Relaxed structures: P63/mmc MoSe2(0001) on Immm CsO(010)

7 cells of MoSe2(0001) on 2 of CsO(010), with [1-540] along [100]; the film is strained by −1.3% and −2.2% in the plane and +1.2% along its normal. The learned potential PET-MAD placed the film on the substrate, for up to three pairs of terminations. DFT then relaxed up to 6 Å on each side of the interface, with the rest of the substrate held and the rest of the film rigid, and the same atoms of each slab alone.

The interface (24 Cs, 28 Mo, 24 O and 56 Se atoms), relaxed in r2SCAN+rVV10:
132
Lattice="-8.5614 0 0 -4.2807 -7.4847 0 0 0 57.6" pbc="T T F"
O -8.564 -7.478 7.125
O -4.283 -7.478 7.125
Cs -10.707 -5.69 7.671
Cs -6.426 -5.69 7.671
Cs -6.421 -1.786 7.662
Cs -2.14 -1.786 7.662
O -8.562 -0.004 8.628
O -4.281 -0.004 8.628
O -6.422 -3.743 10.158
O -2.142 -3.743 10.158
Cs -8.56 -5.585 10.939
Cs -4.279 -5.585 10.939
Cs -8.566 -1.895 10.938
Cs -4.285 -1.895 10.938
O -6.421 -3.742 11.669
O -2.14 -3.742 11.669
O -4.281 0 13.354
O 0 0 13.354
Cs -10.702 -5.622 14.107
Cs -6.421 -5.622 14.107
Cs -6.421 -1.863 14.107
Cs -2.14 -1.863 14.107
O -4.281 0 14.861
O 0 0 14.861
O -6.421 -3.742 16.546
O -2.14 -3.742 16.546
Cs -8.561 -5.605 17.299
Cs -4.281 -5.605 17.299
Cs -8.561 -1.88 17.299
Cs -4.281 -1.88 17.299
O -6.421 -3.742 18.053
O -2.14 -3.742 18.053
O -8.552 -0.02 19.767
O -4.264 -0.018 19.77
Cs -10.686 -5.657 20.508
Cs -6.407 -5.651 20.507
Cs -6.409 -1.875 20.503
Cs -2.132 -1.88 20.499
O -8.553 -0.023 21.254
O -4.263 -0.022 21.258
O -10.7 -3.772 22.8
O -6.41 -3.757 22.804
Cs -8.525 -5.555 23.797
Cs -4.284 -5.573 23.782
Cs -8.581 -1.952 23.766
Cs -4.263 -1.931 23.786
O -10.704 -3.784 24.272
O -6.403 -3.717 24.276
Se -9.195 -6.999 27.197
Se -6.131 -5.923 27.185
Se -3.07 -4.848 27.197
Se -8.578 -3.779 27.189
Se -5.521 -2.72 27.195
Se -2.459 -1.645 27.19
Se -7.964 -0.568 27.199
Mo -11.03 -6.629 28.874
Mo -7.968 -5.564 28.862
Mo -4.913 -4.499 28.87
Mo -10.415 -3.425 28.867
Mo -7.357 -2.357 28.869
Mo -4.299 -1.291 28.871
Mo -1.248 -0.216 28.871
Se -9.187 -6.99 30.548
Se -6.135 -5.922 30.549
Se -8.576 -3.786 30.545
Se -5.52 -2.716 30.55
Se -3.074 -4.85 30.552
Se -2.461 -1.645 30.551
Se -7.967 -0.575 30.55
Se -11.029 -6.631 33.809
Se -7.971 -5.562 33.809
Se -4.914 -4.493 33.809
Se -10.418 -3.424 33.809
Se -7.36 -2.354 33.809
Se -4.302 -1.285 33.809
Se -1.244 -0.216 33.809
Mo -9.191 -6.99 35.487
Mo -6.133 -5.921 35.487
Mo -3.075 -4.851 35.487
Mo -8.579 -3.782 35.487
Mo -5.522 -2.713 35.487
Mo -2.464 -1.644 35.487
Mo -7.968 -0.574 35.487
Se -11.029 -6.632 37.167
Se -7.971 -5.562 37.167
Se -4.914 -4.493 37.167
Se -10.417 -3.424 37.167
Se -7.36 -2.355 37.167
Se -4.302 -1.286 37.167
Se -1.244 -0.216 37.167
Se -9.195 -6.99 40.452
Se -6.137 -5.921 40.452
Se -3.08 -4.852 40.452
Se -8.584 -3.783 40.452
Se -5.526 -2.713 40.452
Se -2.468 -1.644 40.452
Se -7.972 -0.575 40.452
Mo -11.033 -6.632 42.129
Mo -7.976 -5.563 42.129
Mo -4.918 -4.493 42.129
Mo -10.422 -3.424 42.129
Mo -7.364 -2.355 42.129
Mo -4.306 -1.286 42.129
Mo -1.249 -0.216 42.129
Se -9.194 -6.99 43.807
Se -6.136 -5.921 43.807
Se -3.078 -4.852 43.807
Se -8.582 -3.782 43.807
Se -5.524 -2.713 43.807
Se -2.467 -1.644 43.807
Se -7.971 -0.575 43.807
Se -11.023 -6.63 47.093
Se -7.965 -5.561 47.093
Se -4.908 -4.491 47.093
Se -10.411 -3.422 47.093
Se -7.354 -2.353 47.093
Se -4.296 -1.284 47.093
Se -1.238 -0.214 47.093
Mo -9.184 -6.988 48.762
Mo -6.127 -5.919 48.762
Mo -3.069 -4.85 48.762
Mo -8.573 -3.78 48.762
Mo -5.515 -2.711 48.762
Mo -2.458 -1.642 48.762
Mo -7.961 -0.573 48.762
Se -11.021 -6.63 50.437
Se -7.963 -5.561 50.437
Se -4.905 -4.492 50.437
Se -10.409 -3.422 50.437
Se -7.352 -2.353 50.437
Se -4.294 -1.284 50.437
Se -1.236 -0.214 50.437

The strained slab of P63/mmc MoSe2(0001) alone (28 Mo and 56 Se atoms), relaxed in r2SCAN+rVV10:
84
Lattice="-8.5614 0 0 -4.2807 -7.4847 0 0 0 38.4" pbc="T T F"
Se -9.194 -6.993 7.577
Se -6.137 -5.924 7.577
Se -3.079 -4.854 7.577
Se -8.583 -3.785 7.577
Se -5.525 -2.716 7.577
Se -2.467 -1.647 7.577
Se -7.971 -0.578 7.577
Mo -11.032 -6.636 9.253
Mo -7.975 -5.566 9.253
Mo -4.917 -4.497 9.253
Mo -10.421 -3.428 9.253
Mo -7.363 -2.359 9.253
Mo -4.306 -1.289 9.253
Mo -1.248 -0.22 9.253
Se -9.194 -6.993 10.93
Se -6.136 -5.924 10.93
Se -3.079 -4.854 10.93
Se -8.583 -3.785 10.93
Se -5.525 -2.716 10.93
Se -2.467 -1.647 10.93
Se -7.971 -0.578 10.93
Se -11.028 -6.636 14.199
Se -7.97 -5.567 14.199
Se -4.913 -4.498 14.199
Se -10.416 -3.429 14.199
Se -7.359 -2.359 14.199
Se -4.301 -1.29 14.199
Se -1.243 -0.221 14.199
Mo -9.19 -6.995 15.877
Mo -6.132 -5.926 15.877
Mo -3.074 -4.856 15.877
Mo -8.578 -3.787 15.877
Mo -5.521 -2.718 15.877
Mo -2.463 -1.648 15.877
Mo -7.967 -0.579 15.877
Se -11.028 -6.637 17.557
Se -7.97 -5.567 17.557
Se -4.912 -4.498 17.557
Se -10.416 -3.429 17.557
Se -7.359 -2.36 17.557
Se -4.301 -1.29 17.557
Se -1.243 -0.221 17.557
Se -9.194 -6.995 20.842
Se -6.136 -5.926 20.842
Se -3.079 -4.857 20.842
Se -8.582 -3.787 20.842
Se -5.525 -2.718 20.842
Se -2.467 -1.649 20.842
Se -7.971 -0.58 20.842
Mo -11.032 -6.637 22.519
Mo -7.974 -5.567 22.519
Mo -4.917 -4.498 22.519
Mo -10.421 -3.429 22.519
Mo -7.363 -2.36 22.519
Mo -4.305 -1.29 22.519
Mo -1.248 -0.221 22.519
Se -9.193 -6.995 24.197
Se -6.135 -5.926 24.197
Se -3.077 -4.856 24.197
Se -8.581 -3.787 24.197
Se -5.523 -2.718 24.197
Se -2.466 -1.649 24.197
Se -7.97 -0.58 24.197
Se -11.022 -6.635 27.483
Se -7.964 -5.566 27.483
Se -4.907 -4.496 27.483
Se -10.41 -3.427 27.483
Se -7.353 -2.358 27.483
Se -4.295 -1.289 27.483
Se -1.237 -0.219 27.483
Mo -9.183 -6.993 29.152
Mo -6.126 -5.924 29.152
Mo -3.068 -4.855 29.152
Mo -8.572 -3.785 29.152
Mo -5.514 -2.716 29.152
Mo -2.457 -1.647 29.152
Mo -7.96 -0.578 29.152
Se -11.02 -6.635 30.827
Se -7.962 -5.566 30.827
Se -4.904 -4.496 30.827
Se -10.408 -3.427 30.827
Se -7.351 -2.358 30.827
Se -4.293 -1.289 30.827
Se -1.235 -0.219 30.827
